Relaxed structures: InTi on amorphous Al2O3

The learned potential PET-MAD made the oxide and the electrode by melting and quenching. DFT then relaxed the atoms toward forces of 0.1 eV/Å.

A periodic stack of oxide and electrode (Al58In28O87Ti28), relaxed in r2SCAN:
201
Lattice="10.5 0 0 0 10.5 0 0 0 27.3345" pbc="T T T"
Al 9.948 3.523 0.394
O 1.946 6.19 0.468
O 6.956 6.046 0.579
Al 0.288 6.572 0.627
O 1.259 3.424 1.041
O 4.083 4.772 1.139
O 4.381 1.774 1.165
O 9.071 2.109 1.158
O 6.494 3.569 1.331
O 9.902 5.146 1.277
O 2.842 9.8 1.276
Al 7.271 1.937 1.369
O 6.601 0.297 1.474
Al 9.929 0.592 1.583
Al 7.261 9.161 1.721
Al 4.861 10.488 1.707
O 0.334 7.97 1.789
Al 4.855 3.369 1.945
Al 2.826 5.757 1.898
O 5.459 8.764 2.043
O 0.914 1.228 2.223
Al 1.916 8.584 2.288
Al 6.968 6.121 2.372
O 8.942 9.816 2.361
O 7.823 7.652 2.58
O 3.101 7.37 2.67
Al 1.389 3.131 2.788
Al 2.43 0.605 2.924
Al 9.58 4.932 3.015
Al 9.472 8.115 3.079
O 7.343 2.014 3.229
O 7.859 4.815 3.174
O 4.183 0.272 3.329
O 2.16 4.851 3.28
O 5.491 6.216 3.32
Al 4.71 7.789 3.345
O 10.357 3.482 3.629
O 5.235 3.583 3.637
O 2.563 2.196 3.725
O 9.951 6.438 3.688
O 1.597 9.679 3.651
Al 7.058 3.581 4.205
Al 7.934 1.156 4.637
O 9.694 0.781 4.771
Al 4.846 4.952 4.758
O 9.839 8.549 4.787
O 4.855 8.744 4.849
Al 4.835 0.027 4.966
Al 0.366 9.927 5.01
Al 2.328 5.4 5.097
Al 10.085 2.534 5.159
O 3.822 6.418 5.244
O 6.503 0.479 5.426
O 8.328 2.798 5.353
Al 10.043 6.843 5.438
Al 2.717 2.414 5.505
O 6.405 4.689 5.52
O 3.413 4.034 5.575
O 1.05 6.164 5.864
O 3.614 0.887 6.036
O 1.066 2.57 5.992
O 8.688 6.359 6.33
Al 4.582 7.69 6.302
O 1.245 9.913 6.434
Al 7.139 5.789 6.719
O 5.92 6.958 7.061
Al 2.705 10.187 7.24
O 3.906 8.902 7.388
In 6.646 0.771 7.726
In 7.553 3.607 8.52
In 5.087 9.075 9.473
In 8.332 6.468 9.588
In 1.545 10.451 9.808
In 0.697 7.533 9.908
In 2.809 5.513 9.991
In 4.895 3.53 10.275
Ti 6.857 1.454 10.382
Ti 10.417 4.657 10.489
In 9.755 1.923 10.594
In 8.682 9.517 10.914
Ti 1.895 2.976 11.121
In 3.885 0.904 11.254
Ti 7.625 4.076 11.381
Ti 3.723 7.785 11.931
In 6.593 6.867 12.051
Ti 9.325 6.292 12.347
Ti 6.04 9.848 12.314
Ti 4.308 5.241 12.534
Ti 1.627 5.45 12.618
In 1.009 8.334 12.71
Ti 0.624 0.658 12.933
Ti 8.045 1.213 12.876
Ti 5.733 2.297 13.01
Ti 0.113 3.327 13.333
Ti 2.851 2.943 13.4
Ti 3.395 10.113 13.677
Ti 8.657 8.993 13.773
In 8.028 4.136 14.109
Ti 5.252 8.001 14.246
Ti 3.015 6.883 14.576
Ti 6.393 10.441 14.905
In 0.013 6.209 14.954
Ti 9.395 1.146 15.106
In 5.234 5.019 15.207
Ti 0.648 9.427 15.249
Ti 7.757 6.856 15.268
Ti 1.447 1.635 15.419
In 4.228 1.781 15.605
Ti 2.187 4.423 15.624
Ti 6.925 2.509 15.984
In 3.306 9.287 16.406
Ti 10.064 3.382 16.591
In 8.629 9.27 16.685
In 5.936 7.757 17.201
In 7.535 4.933 17.494
In 3.254 6.341 17.602
Ti 0.577 0.586 17.672
In 5.692 0.477 17.91
In 4.795 3.567 17.858
In 0.152 5.808 17.9
In 8.479 1.44 18.105
Ti 2.006 3.242 18.242
In 0.129 8.55 18.818
In 3.006 0.194 19.086
O 2.219 3.948 20.083
Al 2.69 5.699 20.262
O 7.127 5.214 20.549
Al 8.669 4.509 20.919
O 9.355 8.307 20.867
O 3.785 9.266 20.895
O 6.734 10.113 20.988
O 8.12 2.765 21.142
O 1.614 7.029 21.122
O 10.345 3.739 21.21
Al 7.206 1.302 21.428
O 4.093 5.663 21.385
Al 7.714 8.677 21.404
O 0.667 1.435 21.523
Al 1.604 3.101 21.526
Al 5.876 5.95 21.49
Al 5.021 10.274 21.614
O 6.294 7.65 21.72
O 5.511 1.584 21.811
Al 10.406 7.283 21.851
Al 2.787 8.214 21.911
Al 9.623 2.153 21.99
O 9.46 5.788 22.035
O 8.568 0.766 22.537
O 2.771 1.996 22.53
O 1.635 9.353 22.631
Al 1.644 0.634 22.74
O 1.789 4.577 22.722
Al 0.017 4.649 23.003
Al 4.423 2.061 23.17
Al 3.363 5.325 23.232
O 7.944 8.702 23.168
O 6.2 5.805 23.307
O 3.321 7.238 23.279
O 4.335 10.461 23.265
O 4.532 3.857 23.39
O 10.049 2.989 23.494
O 0.115 7.496 23.675
Al 6.648 7.533 23.656
Al 8.464 10.219 23.98
Al 6.013 4.331 24.243
O 0.894 0.403 24.334
O 7.417 3.269 24.332
Al 0.923 9.03 24.297
O 9.842 5.116 24.626
O 5.344 8.364 24.642
O 6.924 0.02 24.765
O 5.179 1.774 24.813
Al 5.199 10.179 24.773
Al 9.437 6.78 24.918
Al 9.202 3.398 25.008
O 9.635 9.336 25.035
O 3.318 5.649 25.061
Al 3.745 7.438 25.067
Al 7.104 1.729 25.233
O 7.635 7.007 25.183
O 8.915 1.429 25.255
O 2.354 8.735 25.547
Al 0.079 0.982 25.839
O 5.744 4.598 25.983
O 0.272 2.851 26.179
O 4.427 0.002 26.438
O 3.507 3.24 26.446
O 1.834 0.972 26.644
Al 4.755 1.883 26.621
O 8.578 3.974 26.649
Al 4.085 5.112 26.588
O 4.73 6.967 26.624
Al 6.525 7.274 26.643
O 9.963 7.312 26.589
Al 9.197 8.945 26.705
Al 2.758 10.002 26.788
O 6.564 1.996 26.878
Al 1.928 2.704 26.918
Al 6.991 4.401 27.206
O 7.546 8.669 27.315
O 10.076 10.366 27.29

A periodic stack of oxide and electrode (Al58In28O87Ti28), relaxed in r2SCAN:
201
Lattice="10.5 0 0 0 10.5 0 0 0 28.2289" pbc="T T T"
O 6.345 3.719 0.328
O 9.101 4.696 0.377
Al 2.98 5.979 0.402
Al 0.364 0.602 0.549
Al 5.89 1.995 0.489
O 6.581 6.232 0.542
O 4.103 1.546 0.661
O 2.909 4.293 0.752
Al 3.63 10.293 0.8
O 1.799 9.97 0.906
O 1.097 6.27 1.04
Al 2.768 2.672 1.055
Al 1.25 8.083 1.144
Al 7.557 4.941 1.31
Al 5.745 7.739 1.251
O 9.853 8.434 1.364
Al 10.236 5.389 1.573
O 5.005 9.519 1.635
O 4.192 6.764 1.672
O 10.228 1.284 2.043
O 6.343 1.484 2.121
O 8.805 6.226 2.345
O 6.702 7.892 2.719
O 8.155 9.938 2.72
Al 6.367 10.224 2.692
O 2.382 2.424 2.798
O 0.312 4.251 2.772
O 2.011 7.957 2.795
Al 8.575 8.148 2.794
O 7.421 4.229 2.902
Al 0.603 2.526 3.003
Al 3.37 6.751 3.274
Al 6.659 2.716 3.425
Al 9.275 0.607 3.567
O 2.771 5.158 3.776
Al 8.165 5.632 4
O 7.923 1.74 4.183
O 5.058 3.072 4.164
Al 3.164 3.365 4.234
Al 1.137 8.498 4.216
O 10.301 9.65 4.304
O 5.853 9.798 4.303
O 10.468 1.749 4.415
Al 0.907 5.104 4.395
O 8.518 7.522 4.477
Al 6.127 7.84 4.496
O 4.294 7.529 4.631
O 6.513 6.036 4.724
O 9.605 5.036 4.883
O 0.986 6.866 4.965
O 2.317 9.392 5.148
O 1.547 3.61 5.21
O 3.456 1.922 5.645
Al 8.073 1.994 6.026
Al 0.549 2.333 5.972
Al 5.067 2.67 5.989
O 7.528 3.738 5.951
Al 3.456 8.297 6.04
Al 5.976 10.146 6.035
Al 2.815 0.349 6.067
Al 10.211 10.043 6.147
O 6.731 8.496 6.212
O 8.72 0.354 6.265
Al 6.452 5.101 6.261
Al 8.329 7.674 6.268
O 6.259 1.384 6.353
O 1.109 0.705 6.574
Al 9.172 4.657 6.603
O 4.263 9.839 6.593
O 5.005 4.255 6.676
O 9.977 8.342 6.748
O 9.632 2.903 6.791
Al 0.803 7.014 6.82
O 7.917 6.048 6.918
O 2.429 7.508 7.158
O 0.022 5.572 7.425
In 10.457 5.711 9.807
In 6.102 2.639 9.95
In 7.456 5.17 9.98
In 4.232 6 10.035
In 1.907 8.062 10.268
In 1.439 0.791 10.553
In 3.248 3.164 10.732
In 4.301 10.027 10.656
In 9.696 8.72 10.991
In 7.456 0.33 11.464
In 6.579 7.463 11.537
In 0.152 3.299 11.882
Ti 1.96 5.497 11.939
In 7.631 3.39 12.44
Ti 9.064 6.03 12.434
Ti 3.791 7.652 12.47
Ti 5.077 1.848 12.626
Ti 4.978 4.78 12.58
In 2.744 10.479 13.216
In 10.193 0.759 13.271
Ti 5.571 9.617 13.306
Ti 0.866 7.473 13.368
Ti 8.411 8.941 13.504
Ti 2.75 3.102 13.655
Ti 3.139 5.8 14.337
Ti 5.977 7.006 14.264
Ti 7.214 1.196 14.441
Ti 0.437 4.942 14.443
In 7.878 4.879 14.937
Ti 5.087 3.5 15.057
Ti 3.728 8.608 15.177
Ti 0.877 9.251 15.245
Ti 4.636 0.863 15.269
Ti 9.404 7.27 15.307
Ti 1.661 1.442 15.593
Ti 6.681 9.328 15.677
Ti 9.215 10.398 15.997
In 9.573 2.717 16.213
Ti 1.449 6.887 16.377
In 2.248 4.159 16.557
In 4.604 6.505 16.896
Ti 6.792 1.436 17.114
Ti 7.4 7.081 17.067
In 6.438 4.189 17.455
Ti 1.652 10.395 17.564
In 3.75 2.099 17.796
In 9.783 5.474 17.773
Ti 10.088 8.395 17.804
In 4.669 9.838 17.794
In 7.475 9.422 18.555
In 9.499 0.982 18.749
In 2.611 7.94 18.806
In 3.935 4.862 19.276
Ti 6.786 6.2 19.356
Ti 1.3 3.696 19.495
In 8.285 3.579 19.615
O 1.139 2.313 20.898
O 0.972 4.833 21.065
O 6.649 7.317 21.121
O 3.581 8.423 21.051
Al 10.454 0.996 21.372
Al 6.181 4.879 21.573
O 0.726 9.766 21.634
Al 4.999 7.678 21.794
O 9.655 7.282 21.983
Al 2.229 8.948 22.012
O 5.339 3.408 22.112
Al 0.532 6.174 22.107
O 9.047 0.202 22.199
O 4.693 5.906 22.201
Al 0.897 3.421 22.37
Al 7.889 7.084 22.383
Al 9.703 9.118 22.605
O 1.803 7.299 22.729
O 10.132 2.227 22.903
O 6.762 0.822 23.034
Al 3.989 4.433 22.987
O 2.553 3.289 23.12
O 7.301 5.557 23.089
O 5.376 8.869 23.059
Al 8.482 1.478 23.443
O 0.325 4.942 23.406
O 8.073 8.527 23.366
Al 5.8 2.237 23.467
O 2.635 9.876 23.504
Al 6.942 9.773 23.893
O 7.448 2.955 24.045
O 4.411 1.06 24.207
O 0.019 9.294 24.21
Al 4.341 9.705 24.221
Al 2.487 6.99 24.347
O 4.752 3.49 24.39
O 3.334 5.503 24.438
Al 3.232 2.337 24.532
Al 7.406 4.618 24.616
Al 1.362 10.379 24.636
O 8.325 0.418 24.997
Al 0.107 5.279 25.073
O 1.642 1.531 25.175
O 3.508 8.201 25.164
O 0.938 6.836 25.291
O 5.885 9.615 25.355
O 8.89 5.058 25.549
Al 4.231 4.639 25.704
Al 0.068 8.348 25.711
O 6.157 4.909 25.906
O 3.169 3.225 26.168
O 1.407 9.483 26.225
O 0.574 4.168 26.392
Al 1.555 2.707 26.564
Al 8.34 0.972 26.657
Al 2.909 8.697 26.727
O 9.356 7.935 26.802
O 9.024 2.471 26.919
Al 9.369 4.086 26.986
Al 5.929 9.821 27.068
O 4.175 5.657 27.231
O 4.158 9.749 27.403
O 6.635 0.934 27.458
Al 5.82 5.172 27.608
O 9.421 0.005 27.822
O 2.487 7.669 28.033
Al 8.795 8.832 28.137
O 1.404 1.987 28.192
O 6.933 8.789 28.179

A periodic stack of oxide and electrode (Al58In28O87Ti28), relaxed in r2SCAN:
201
Lattice="10.5 0 0 0 10.5 0 0 0 27.8864" pbc="T T T"
O 6.832 3.904 0.105
O 10.201 7.184 0.159
O 5.928 10.101 0.154
Al 5.159 3.89 0.423
Al 5.806 8.402 0.428
O 0.432 1.438 0.544
Al 0.641 3.214 0.714
O 7.508 7.891 0.844
Al 2.457 5.122 0.915
Al 5.771 1.075 0.971
O 0.451 9.378 1.214
Al 7.939 3.372 1.308
O 4.388 8.108 1.377
O 2.28 3.421 1.482
O 9.674 3.719 1.55
O 7.435 1.617 1.58
O 1.678 6.365 1.908
Al 0.307 7.631 1.905
Al 0.816 0.425 1.999
O 4.877 3.932 2.212
O 4.787 1.257 2.439
Al 3.464 2.624 2.57
O 9.279 6.689 2.595
O 2.356 0.878 2.675
O 7.654 4.373 2.734
Al 7.687 7.564 2.687
Al 8.15 0.587 2.85
O 6.075 6.676 2.81
O 9.925 0.713 3.044
Al 4.501 7.574 3.009
O 7.606 9.392 3.071
Al 6.043 4.916 3.171
Al 9.406 4.911 3.162
Al 3.816 0.159 3.435
O 0.643 4.708 3.705
O 0.866 7.889 3.73
Al 1.664 6.214 3.776
O 3.489 6.368 3.869
O 4.334 9.068 4.002
O 3.029 3.36 4.122
O 7.937 1.158 4.509
O 7.645 7.49 4.727
Al 9.929 0.856 4.863
O 3.814 1.009 4.947
O 6.138 5.005 4.918
Al 7.635 9.234 4.905
Al 1.448 3.584 5.003
O 8.879 4.896 4.969
O 10.409 2.581 5.192
Al 0.296 8.757 5.235
O 9.266 9.687 5.32
O 1.02 10.452 5.304
Al 7.56 5.943 5.501
Al 3.886 2.742 5.62
O 1.911 5.522 5.647
Al 3.733 5.99 5.654
O 6.307 10 5.819
Al 4.629 9.097 5.907
Al 6.91 1.316 5.981
O 5.626 2.517 6.029
Al 2.464 0.598 6.092
Al 9.303 3.619 6.155
O 4.64 7.365 6.171
O 2.267 2.392 6.336
O 4.151 4.448 6.383
O 0.171 7.52 6.386
Al 5.883 4.21 6.61
O 8.13 2.447 6.726
O 3.35 9.819 6.829
Al 0.805 6.07 7.011
O 7.237 5.311 7.141
O 10.306 4.568 7.299
In 7.729 2.369 8.951
In 6.025 0.058 9.149
Ti 7.371 5.347 9.149
In 5.021 6.98 9.229
In 1.873 7.358 9.194
Ti 10.185 4.683 9.319
In 9.359 7.344 9.629
In 2.167 2.999 9.822
In 4.94 4.057 9.8
In 8.91 10.204 9.827
In 1.287 10.194 10.264
Ti 3.917 9.185 10.454
Ti 9.981 2.239 10.796
Ti 7.032 8.265 10.888
In 4.622 1.439 11.358
Ti 7.287 3.226 11.651
In 3.188 6.625 11.71
Ti 8.726 5.458 11.915
Ti 6.009 5.889 12.02
In 0.954 4.464 12.236
Ti 0.251 7.346 12.178
Ti 7.246 0.308 12.254
Ti 1.71 1.579 12.417
Ti 10.018 10.347 12.608
Ti 3.95 3.858 12.79
In 5.127 8.95 13.038
Ti 2.193 9.313 12.968
Ti 9.368 2.672 13.444
Ti 7.939 7.685 13.411
Ti 6.213 2.169 13.993
Ti 3.722 0.922 14.079
Ti 7.334 4.658 14.236
Ti 2.345 6.068 14.285
Ti 10.002 5.678 14.491
Ti 1.947 3.258 14.73
In 5.165 6.674 14.841
Ti 1.145 0.638 14.945
In 0.327 8.344 14.906
In 8.458 0.26 14.959
Ti 4.553 3.819 15.42
Ti 3.201 9.077 15.741
Ti 5.854 9.964 15.669
In 8.143 7.426 16.2
In 9.182 3.332 16.256
Ti 3.722 1.26 16.615
Ti 6.543 2.127 16.731
In 2.083 5.247 16.938
In 6.691 5.005 17.324
In 1.27 2.458 17.609
In 5.604 7.726 17.583
In 1.02 9.874 17.608
In 8.84 0.594 17.926
In 2.769 7.606 18.29
In 4.311 3.342 18.394
In 5.761 0.041 18.471
In 10.237 4.599 19.348
O 3.398 7.46 20.599
O 5.252 10.023 20.751
O 8.986 2.774 20.928
O 1.789 4.737 20.95
Al 2.171 6.385 21.222
O 0.624 7.299 21.307
Al 4.07 8.874 21.411
O 6.054 2.492 21.506
Al 7.595 3.499 21.528
O 7.597 5.322 21.538
O 0.938 1.955 21.557
Al 9.143 6.446 21.555
O 2.513 9.831 21.555
Al 6.179 0.657 21.724
O 10.216 10.207 21.738
Al 0.945 8.97 21.787
Al 9.711 1.499 21.882
O 8.38 7.972 21.863
O 7.889 0.509 22.037
O 3.304 2.385 21.994
Al 1.781 3.422 22.005
Al 2.246 0.94 22.194
Al 4.742 3.254 22.43
O 4.866 5.038 22.532
Al 8.716 9.517 22.468
Al 6.591 5.323 22.993
O 2.449 6.388 23.025
O 4.5 8.28 23.071
O 5.409 0.383 23.312
O 9.735 6.049 23.278
O 7.319 3.705 23.385
O 0.884 8.584 23.537
O 9.803 2.167 23.629
Al 4.168 6.495 23.6
Al 0.848 6.835 23.67
O 1.654 0.647 23.846
O 1.756 3.567 23.818
O 4.702 2.992 24.246
O 6.11 6.465 24.196
O 9.129 9.782 24.21
Al 8.433 2.852 24.521
Al 4.856 9.469 24.508
Al 0.42 9.95 24.624
Al 5.617 1.525 24.658
Al 0.939 2.095 24.688
Al 3.187 3.786 24.914
Al 9.341 5.74 25.028
O 6.595 9.144 25.143
O 7.36 1.467 25.161
O 3.735 5.498 25.154
O 0.507 6.293 25.355
O 9.029 4.133 25.502
Al 6.695 7.412 25.523
O 3.805 8.371 25.545
Al 8.009 10.257 25.495
O 4.543 0.508 25.585
O 0.096 0.963 25.797
O 2.496 2.533 25.973
O 8.359 7.017 25.954
O 0.863 9.101 26.15
Al 4.004 6.529 26.623
Al 2.53 8.877 26.672
Al 3.495 1.273 26.791
O 5.642 7.194 26.923
Al 0.86 6.369 27.043
O 8.908 9.727 26.981
O 2.436 7.148 27.251
Al 0.243 10.444 27.299
O 2.567 10.455 27.43
Al 8.767 7.998 27.488
O 1.109 4.724 27.646
O 4.685 2.19 27.84
O 3.98 5.135 27.845

A periodic stack of oxide and electrode (Al58In28O87Ti28), relaxed in r2SCAN:
201
Lattice="10.5 0 0 0 10.5 0 0 0 28.1636" pbc="T T T"
O 8.004 9.645 0.15
O 4.708 2.84 0.309
Al 9.471 5.252 0.401
O 5.786 7.569 0.384
Al 3.904 1.324 0.604
O 8.856 3.546 0.65
Al 2.266 5.825 0.596
O 5.082 10.446 0.602
Al 9.88 9.607 0.707
Al 6.336 3.29 0.806
Al 4.322 8.667 0.775
O 8.303 6.354 0.899
O 1.256 9.572 0.895
Al 6.79 0.04 1.037
O 9.982 0.859 0.983
O 7.198 1.752 1.02
O 0.58 5.248 1.101
O 3.132 7.24 1.325
Al 1.326 0.848 1.513
Al 6.752 6.495 1.539
O 5.907 4.855 1.7
Al 8.991 2.121 1.756
O 3.151 1.396 2.217
O 2.737 4.723 2.17
O 9.62 8.74 2.199
O 0.608 2.532 2.433
Al 1.045 4.28 2.574
O 4.211 9.066 2.581
Al 4.388 4.872 2.724
O 6.966 9.816 2.69
Al 3.26 7.637 3.02
O 7.107 7.186 3.18
O 0.987 0.15 3.279
O 8.29 2.132 3.328
Al 8.205 8.617 3.259
O 4.488 6.439 3.516
Al 0.393 8.996 3.461
Al 3.858 2.009 3.707
Al 5.428 9.751 3.69
O 4.721 3.588 3.89
O 1.726 7.85 3.868
O 5.32 1.005 3.995
Al 0.853 1.732 4.075
O 0.296 4.584 4.076
Al 7.103 1.523 4.432
Al 5.884 7.007 4.519
O 9.467 8.646 4.546
O 2.414 2.487 4.669
O 5.466 8.598 4.94
O 7.717 0.192 5.332
O 10.421 1.394 5.484
O 6.15 5.549 5.458
O 2.499 5.66 5.544
Al 5.441 3.929 5.556
O 6.756 2.757 5.675
Al 10.425 4.946 5.719
Al 1.744 7.212 5.654
Al 2.552 3.961 5.896
O 0.076 6.684 6.083
Al 9.387 8.007 6.21
Al 9.093 0.444 6.289
O 8.802 4.571 6.295
O 7.848 7.322 6.491
O 1.925 8.688 6.494
O 4.113 3.694 6.641
O 0.944 3.738 6.683
Al 7.452 5.694 6.715
Al 7.878 3.197 7.007
Al 0.346 2.127 7.105
O 9.825 9.514 7.05
O 9.026 1.935 7.413
Al 1.096 9.675 7.656
O 1.263 0.9 7.818
O 6.784 4.402 7.755
In 6.437 9.503 8.686
In 4.795 4.288 8.867
In 5.297 1.563 9.908
In 1.448 8.717 10.144
In 8.216 7.65 10.199
In 9.607 5.013 10.459
In 4.585 9.244 10.943
In 7.902 0.384 10.977
In 3.134 6.518 11.342
In 7.347 3.155 11.552
Ti 4.345 3.893 11.663
In 0.068 0.04 12.016
In 6.428 6.04 12.035
In 3.116 1.261 12.109
In 0.55 2.936 12.413
In 10.237 7.267 12.485
Ti 2.351 8.99 12.822
Ti 7.878 8.827 12.869
Ti 5.954 0.876 13.156
Ti 8.956 4.767 13.475
Ti 1.485 5.339 13.592
In 5.159 8.513 13.67
Ti 8.488 1.504 13.884
Ti 6.065 3.688 13.991
Ti 4.194 5.811 13.987
Ti 3.318 3.263 14.355
In 1.274 1.088 14.768
In 9.961 9.292 14.826
Ti 3.959 0.318 14.859
Ti 7.077 6.648 14.888
In 2.122 7.768 15.255
Ti 0.189 3.653 15.37
Ti 7.084 9.688 15.384
Ti 9.916 6.306 15.508
Ti 6.289 1.729 15.857
Ti 8.054 4.24 16.017
Ti 5.202 4.848 16.273
Ti 2.381 5.045 16.313
Ti 4.765 7.62 16.376
In 9.107 1.029 16.849
Ti 3.462 2.361 16.937
Ti 1.661 10.09 17.256
In 4.677 10.338 17.402
Ti 7.311 6.468 17.57
Ti 9.492 8.337 17.585
In 0.839 2.652 18.065
Ti 9.859 5.367 18.131
In 1.534 7.281 18.073
In 6.425 3.543 18.438
In 7.24 9.583 18.557
In 4.468 6.027 18.711
Ti 2.688 0.852 19.499
Ti 3.357 3.659 19.526
In 3.899 8.69 19.575
Ti 0.066 9.85 19.555
In 5.625 1.221 19.869
Al 9.379 7.174 20.144
O 9.797 5.405 20.201
Al 0.391 3.996 20.374
O 1.944 4.813 20.593
O 0.15 8.319 20.941
O 9.548 0.185 21.228
O 2.294 0.711 21.404
O 3.866 3.523 21.429
O 0.603 2.722 21.643
O 8.404 7.594 21.723
O 6.567 5.199 21.889
Al 9.667 1.755 22.053
Al 2.505 2.364 22.149
O 8.404 2.914 22.239
Al 2.449 5.186 22.208
Al 9.138 9.238 22.222
Al 5.02 4.477 22.344
Al 3.581 10.325 22.346
Al 1.163 8.079 22.35
O 2.82 8.585 22.434
Al 7.212 6.67 22.643
O 3.984 5.917 22.745
O 1.24 6.364 22.84
Al 7.42 4.029 23.012
O 3.703 1.469 23.237
O 2.263 3.747 23.297
O 6.003 7.703 23.349
O 7.854 9.83 23.325
Al 4.15 7.671 23.381
O 0.062 9 23.4
O 5.814 3.374 23.537
O 4.552 9.585 23.721
O 9.776 1.338 23.812
O 7.881 5.568 23.97
Al 6.287 9.432 24.091
Al 0.729 5.765 24.419
Al 4.951 1.872 24.495
O 10.191 4.383 24.511
Al 8.261 0.694 24.629
O 6.446 0.839 24.691
Al 10.21 2.685 24.886
Al 2.541 3.591 25.016
O 10.218 7.065 25.111
O 3.443 7.704 25.061
Al 10.461 8.934 25.173
O 2.177 5.281 25.27
Al 8.794 6.006 25.44
O 1.371 2.314 25.533
O 4.162 3.194 25.59
O 8.932 9.805 25.6
Al 4.063 9.332 25.712
O 3.792 0.599 25.762
O 8.759 2.256 25.874
O 5.824 8.863 25.863
O 1.348 9.765 26.002
Al 2.146 0.875 26.312
O 5.022 5.934 26.306
Al 3.175 6.34 26.281
O 7.754 7.217 26.324
Al 6.024 7.296 26.72
O 9.158 4.954 26.814
Al 8.452 8.733 26.91
Al 4.761 4.157 27.005
Al 8.287 3.428 27.068
O 6.596 3.85 27.276
O 1.807 6.927 27.329
O 10.136 8.53 27.43
O 3.45 8.923 27.404
O 3.274 4.94 27.613
Al 1.596 8.667 27.552
O 2.272 1.248 28.043
